Relaxed point defects in TiO4Ba2 (I4/mmm)

Each is one defect in a periodic cell, named by the atoms that it adds and removes. Nearby atoms may have rearranged, and its site needn't be the most stable one. Unless it was free, the lattice is the bulk crystal's, which may come from another functional.

Ti in place of one Ba atom (Ba17O36Ti10, charge +2), loosely relaxed in r2SCAN+rVV10:
63
Lattice="-5.9872 -5.9872 -6.6435 -5.9872 5.9872 -6.6435 5.9872 -5.9872 -6.6435" pbc="T T T"
O -7.423 -4.379 -15.383
O -4.569 -4.4 -15.375
Ba -2.051 -6.012 -15.259
Ba -1.99 -9.962 -15.206
Ba -9.999 -1.954 -15.228
Ba -1.97 -1.952 -15.227
Ba -5.989 -1.908 -15.247
Ti -6.007 -5.253 -14.672
O -2.055 -4.046 -13.376
O -4.007 -2.114 -13.356
Ti -4.051 -7.921 -13.341
O -1.994 -7.946 -13.308
O -4.159 -5.978 -13.323
O -7.97 -2.109 -13.349
O -5.989 -0.018 -13.3
O -5.991 -4.07 -13.225
Ti -3.911 -3.953 -13.09
Ba -1.952 -9.967 -11.388
Ba -1.97 -6.039 -11.351
O -0.002 -4.013 -11.381
O 0 -0.004 -11.388
O -3.974 -7.987 -11.319
O 0.006 -7.967 -11.331
O -3.963 -3.988 -11.28
Ba -10.062 -1.887 -11.289
Ba -5.987 -1.905 -11.342
Ba -1.913 -1.887 -11.295
O -3.983 -0.054 -11.346
O -7.992 -0.048 -11.344
O -1.99 -6.016 -8.63
O 1.988 -6.019 -8.632
Ba -3.998 -3.973 -8.562
Ba 0.003 -3.936 -8.622
O -5.981 -1.965 -8.65
O -2.007 -2.031 -8.602
O 2.017 -2.031 -8.599
Ba -3.94 -0.021 -8.614
O -5.986 1.976 -8.634
O -3.985 -6.011 -6.673
O 3.985 -6.011 -6.674
Ti -1.99 -5.898 -6.665
Ti 1.999 -5.9 -6.667
O -5.984 -3.991 -6.68
O -1.996 -4.018 -6.652
O 1.999 -4.024 -6.652
O -3.971 -1.953 -6.665
Ti -5.997 -1.936 -6.687
Ti -1.955 -1.937 -6.698
O -5.987 0 -6.68
O -1.805 0.017 -6.699
O -3.932 1.939 -6.73
Ti -5.988 2.007 -6.682
O -5.985 3.941 -6.666
Ti -5.981 -5.948 -6.647
O 0.005 -2.052 -6.646
Ti -2.081 2.043 -6.437
Ba -4.037 -3.979 -4.741
Ba 0.002 -3.978 -4.712
O -2.005 -1.989 -4.676
Ba -4.021 -0.048 -4.709
Ba 0.002 -0.103 -4.624
O -2.028 1.996 -4.63
O 0.002 -0.05 -1.996

One Ti vacancy (Ba48O96Ti23, charge -4), relaxed in r2SCAN+rVV10:
167
Lattice="11.9744 -7.9829 0 3.9915 -3.9915 -13.287 1.9957 13.9701 -6.6435" pbc="T T T"
Ba 16.1 0.131 -18.04
Ba 11.973 3.998 -18.01
O 9.976 5.983 -17.953
Ba 7.851 8.116 -18.047
O 13.891 1.99 -17.932
O 5.982 5.907 -17.924
O 5.991 9.976 -17.512
O 12.012 -3.972 -15.281
O 15.984 -3.947 -15.275
O 8 0.013 -15.267
O 11.987 0.007 -15.275
O 7.986 4.01 -15.272
O 11.964 3.982 -15.297
Ba 13.971 -5.993 -15.217
Ba 9.976 -1.997 -15.218
Ba 13.984 -1.981 -15.225
O 15.963 -0.001 -15.231
Ba 5.989 1.992 -15.221
Ba 9.969 1.986 -15.222
Ba 13.985 1.987 -15.233
Ba 5.989 6.008 -15.216
Ba 9.958 6 -15.244
O 7.99 7.978 -15.228
Ba 5.993 9.974 -15.083
Ti 11.997 -8.017 -13.289
Ti 15.959 -7.999 -13.29
O 13.958 -7.945 -13.288
O 8.018 -6.002 -13.286
O 11.988 -5.968 -13.292
O 6.178 -3.983 -13.287
Ti 7.968 -3.993 -13.288
O 10.063 -3.978 -13.291
Ti 11.968 -4.004 -13.292
O 14 -3.964 -13.29
Ti 15.958 -4.001 -13.285
O 8.026 -1.968 -13.286
O 11.993 -1.973 -13.288
O 3.999 -1.807 -13.29
O 6.015 0.043 -13.288
Ti 7.945 -0.037 -13.288
O 10.001 0.015 -13.29
Ti 11.959 -0.007 -13.29
O 13.973 0.014 -13.271
Ti 15.952 -0.012 -13.266
O 7.994 2.021 -13.289
O 11.975 2 -13.305
O 4.005 2.081 -13.291
O 6.007 4.021 -13.283
Ti 7.977 3.976 -13.287
O 9.979 3.993 -13.307
Ti 11.963 3.985 -13.312
O 13.963 3.974 -13.328
O 3.998 6.018 -13.266
O 8 5.992 -13.268
O 11.948 5.987 -13.345
Ti 7.989 7.971 -13.261
O 15.949 2 -13.249
O 5.995 7.969 -13.227
Ba 14.106 -10.113 -11.405
Ba 9.982 -5.99 -11.369
Ba 13.973 -5.99 -11.362
Ba 5.854 -2.129 -11.4
Ba 9.973 -1.995 -11.358
Ba 13.969 -1.995 -11.353
Ba 5.991 1.989 -11.356
Ba 9.978 1.998 -11.351
O 11.979 -7.977 -11.311
O 8.064 -3.987 -11.284
O 12.009 -3.974 -11.302
O 7.998 0.014 -11.309
O 11.978 0.015 -11.304
O 4 0.079 -11.288
Ba 13.962 2.013 -11.343
O 4.01 4.024 -11.292
O 7.997 3.998 -11.3
O 11.957 3.982 -11.347
Ba 5.991 5.985 -11.339
Ba 9.998 5.982 -11.348
O 3.986 7.991 -11.276
O 8.004 7.976 -11.276
Ba 5.976 9.99 -11.315
O 3.991 11.976 -11.318
O 9.958 -5.98 -8.654
O 13.976 -5.996 -8.655
O 13.971 -9.98 -8.612
Ba 11.986 -7.994 -8.616
Ba 7.964 -3.986 -8.582
Ba 11.97 -3.989 -8.591
O 6.005 -1.986 -8.584
O 9.964 -2.003 -8.63
O 13.952 -2.028 -8.638
Ba 4 -0.017 -8.588
Ba 7.984 -0.003 -8.58
Ba 11.971 0.007 -8.574
O 13.962 1.916 -8.642
O 5.984 1.98 -8.627
O 9.964 1.982 -8.621
Ba 3.993 3.99 -8.577
Ba 7.989 3.991 -8.572
O 5.953 5.969 -8.629
O 9.898 5.982 -8.646
Ba 3.989 7.985 -8.569
Ba 7.979 7.985 -8.562
O 5.983 9.973 -8.62
Ba 12.108 4.124 -8.531
Ba 3.856 12.108 -8.526
Ti 9.973 -5.976 -6.669
O 11.967 -5.973 -6.704
O 9.962 -3.997 -6.663
O 13.964 -4.022 -6.664
O 2.013 -0.004 -6.682
Ti 2.01 2.008 -6.665
O 3.989 1.982 -6.66
O 7.983 -5.987 -6.643
O 6.014 -3.991 -6.585
Ti 1.996 -1.996 -6.643
O 3.999 -1.978 -6.603
Ti 5.999 -1.989 -6.618
O 7.983 -1.998 -6.623
Ti 9.985 -1.981 -6.644
O 11.955 -2.025 -6.647
O 13.957 -0.085 -6.64
O 5.987 -0.005 -6.626
O 9.967 -0.025 -6.642
Ti 6.003 2.002 -6.641
O 7.961 1.981 -6.641
Ti 10.017 2.033 -6.642
O 11.947 1.953 -6.642
O 13.963 3.802 -6.641
O 5.969 3.969 -6.642
O 9.936 3.963 -6.644
Ti 2.004 5.996 -6.645
O 3.962 5.959 -6.641
Ti 5.994 6 -6.638
O 7.899 5.974 -6.64
Ti 9.994 5.988 -6.643
O 11.784 5.979 -6.644
O 5.973 7.964 -6.639
O 9.944 7.998 -6.645
O 4.004 9.94 -6.642
Ti 2.003 9.995 -6.641
Ti 5.965 10.013 -6.642
Ba 11.968 -7.978 -4.846
O 9.972 -5.983 -4.703
Ba 8.004 -4.004 -4.686
Ba 11.973 -4.012 -4.714
O 9.976 -2.014 -4.659
Ba 3.977 0.009 -4.698
Ba 7.993 0.009 -4.709
Ba 11.973 0.004 -4.71
O 1.999 1.997 -4.7
O 5.975 1.989 -4.656
O 9.962 1.983 -4.663
Ba 3.978 3.977 -4.706
Ba 7.986 3.993 -4.713
O 1.978 5.942 -4.655
Ba 3.991 7.989 -4.713
O 5.998 -1.987 -4.634
O 5.95 5.968 -4.65
O 11.971 -7.981 -2.418
O 7.985 -3.987 -1.978
O 11.98 -3.911 -2.007
O 4.071 0.006 -1.999
Ba 10.11 -6.12 -1.883
Ba 5.989 -2.002 -1.921
Ba 1.862 1.864 -1.891
O 5.987 -3.991 0
